Relaxed structures: F-43m ZnS(100) on F-43m AlP(100)

2 cells of ZnS(100) on 2 of AlP(100), with [001] along [001]; the film is strained by +1.7% and +1.7% in the plane and −2.1% along its normal. The learned potential PET-MAD placed the film on the substrate, for up to three pairs of terminations. DFT then relaxed up to 6 Å on each side of the interface, with the rest of the substrate held and the rest of the film rigid, and the same atoms of each slab alone.

The interface (14 Al, 14 P, 14 S and 14 Zn atoms), relaxed in r2SCAN+rVV10:
56
Lattice="3.8633 3.8633 0 -3.8633 3.8633 0 0 0 50.4" pbc="T T F"
P -1.929 3.616 7.662
P 1.932 4.116 7.663
Al -1.928 5.798 7.69
Al -3.862 3.863 9.07
Al 0 3.86 9.073
P 0.017 1.929 10.463
P -0.017 5.794 10.461
Al -1.929 5.796 11.838
Al 1.932 5.794 11.813
P -1.932 3.863 13.19
P 1.932 3.863 13.19
Al 0 0 14.556
Al 0 3.863 14.556
P 0 1.932 15.922
P 0 5.795 15.922
Al -1.932 1.932 17.288
Al 1.932 1.932 17.288
P -1.932 3.863 18.654
P 1.932 3.863 18.654
Al 0 0 20.012
Al 0 3.863 20.022
P 0 1.923 21.383
P 0 5.803 21.383
Al -1.932 1.932 22.746
Al 1.931 1.932 22.746
P -1.917 3.863 24.112
P 1.915 3.863 24.111
Zn 3.863 3.863 25.338
Al 0 3.862 25.408
S 0 1.971 26.77
S 0 5.754 26.77
Zn -1.931 5.793 28.078
Zn 1.932 5.793 28.079
S -1.942 3.862 29.392
S 1.943 3.862 29.392
Zn 0.001 3.861 30.695
Zn 0.001 7.724 30.71
S 0 1.929 32.016
S 0.001 5.793 32.016
Zn -1.931 5.793 33.33
Zn 1.932 5.793 33.33
S -1.931 3.861 34.644
S 1.932 3.861 34.644
Zn 0.001 3.861 35.959
Zn 0 7.724 35.959
S 0 1.929 37.273
S 0.001 5.793 37.273
Zn -1.931 1.931 38.587
Zn -1.931 5.794 38.566
S 1.932 3.847 39.898
S -1.932 3.876 39.898
Zn 0 3.861 41.224
Zn -0.001 7.724 41.226
S -0.18 1.93 42.583
S 0.188 5.791 42.585
Zn -1.928 5.79 42.758

The strained slab of F-43m ZnS(100) alone (14 S and 14 Zn atoms), relaxed in r2SCAN+rVV10:
28
Lattice="3.8633 3.8633 0 -3.8633 3.8633 0 0 0 30.24" pbc="T T F"
Zn 3.861 3.86 7.004
S 0 2.113 7.179
S 0.001 5.608 7.181
Zn -1.931 5.79 8.535
Zn 1.933 5.791 8.536
S -1.946 3.86 9.869
S 1.948 3.86 9.868
Zn 0.002 3.86 11.17
Zn 0.001 7.722 11.192
S 0.001 1.928 12.494
S 0.001 5.791 12.494
Zn -1.931 5.791 13.808
Zn 1.932 5.791 13.808
S -1.931 3.859 15.122
S 1.932 3.859 15.122
Zn 0.001 3.859 16.437
Zn 0.001 7.723 16.437
S 0.001 1.928 17.751
S 0.001 5.791 17.751
Zn -1.931 5.792 19.044
Zn 1.932 5.793 19.065
S 1.933 3.845 20.376
S -1.932 3.875 20.376
Zn 0.001 3.859 21.702
Zn 0 7.722 21.704
S -0.18 1.928 23.061
S 0.188 5.789 23.063
Zn -1.928 5.788 23.236

The interface (14 Al, 14 P, 14 S and 14 Zn atoms), relaxed in r2SCAN+rVV10:
56
Lattice="3.8633 3.8633 0 -3.8633 3.8633 0 0 0 51.2" pbc="T T F"
P -1.93 3.85 6.631
Al -3.37 3.862 8.322
Al -0.495 3.865 8.327
P 0.002 1.931 9.595
P -0.004 5.797 9.597
Al 1.932 1.963 10.978
Al 1.933 5.763 10.973
P -1.931 3.861 12.314
P 1.931 3.864 12.353
Al 0 0 13.695
Al 0 3.863 13.695
P 0 1.932 15.061
P 0 5.795 15.061
Al -1.932 1.932 16.427
Al 1.932 1.932 16.427
P -1.932 3.863 17.792
P 1.932 3.863 17.792
Al 0 0 19.158
Al 0 3.863 19.158
P -0.001 1.932 20.516
P -0.001 5.795 20.529
Al -1.924 1.931 21.888
Al 1.922 1.931 21.888
P -1.934 3.863 23.253
P 1.93 3.863 23.253
Al -0.002 0.022 24.613
Al -0.002 3.84 24.613
P -0.001 1.931 25.948
S -0.001 5.794 25.924
Zn -1.868 1.93 27.301
Zn 1.866 1.93 27.301
S -1.932 3.862 28.62
S 1.932 3.862 28.62
Zn 0 0.001 29.934
Zn 0 3.857 29.934
S 0.001 1.929 31.247
S 0.001 5.793 31.24
Zn -1.931 5.793 32.557
Zn 1.932 5.793 32.557
S -1.931 3.861 33.871
S 1.932 3.861 33.871
Zn 0.001 3.861 35.185
Zn 0.001 7.724 35.185
S 0.001 1.929 36.5
S 0.001 5.793 36.5
Zn -1.931 5.793 37.814
Zn 1.932 5.793 37.814
S -1.931 3.86 39.139
S 1.934 3.861 39.115
Zn 0.028 3.86 40.436
Zn 3.837 3.861 40.442
S 0.003 1.932 41.765
S 0.003 5.79 41.765
Zn -1.928 2.399 42.987
Zn -1.926 5.317 42.983
S -1.937 3.862 44.587

The strained slab of F-43m ZnS(100) alone (14 S and 14 Zn atoms), relaxed in r2SCAN+rVV10:
28
Lattice="3.8633 3.8633 0 -3.8633 3.8633 0 0 0 32" pbc="T T F"
S -0.001 5.787 6.583
Zn -1.455 5.795 8.191
Zn 1.453 5.796 8.191
S -1.932 3.863 9.424
S 1.932 3.862 9.424
Zn 0 3.832 10.749
Zn 0 0.026 10.75
S 0.001 5.792 12.048
S 0.001 1.929 12.074
Zn -1.93 5.791 13.372
Zn 1.933 5.791 13.372
S -1.93 3.859 14.686
S 1.933 3.859 14.686
Zn 0.001 3.859 16
Zn 0.001 7.723 16
S 0.001 1.928 17.315
S 0.001 5.791 17.315
Zn -1.93 5.791 18.629
Zn 1.933 5.791 18.629
S 1.935 3.859 19.93
S -1.93 3.858 19.953
Zn 0.029 3.859 21.251
Zn 3.838 3.86 21.256
S 0.004 1.93 22.58
S 0.004 5.788 22.58
Zn -1.927 2.398 23.802
Zn -1.926 5.315 23.798
S -1.936 3.861 25.401
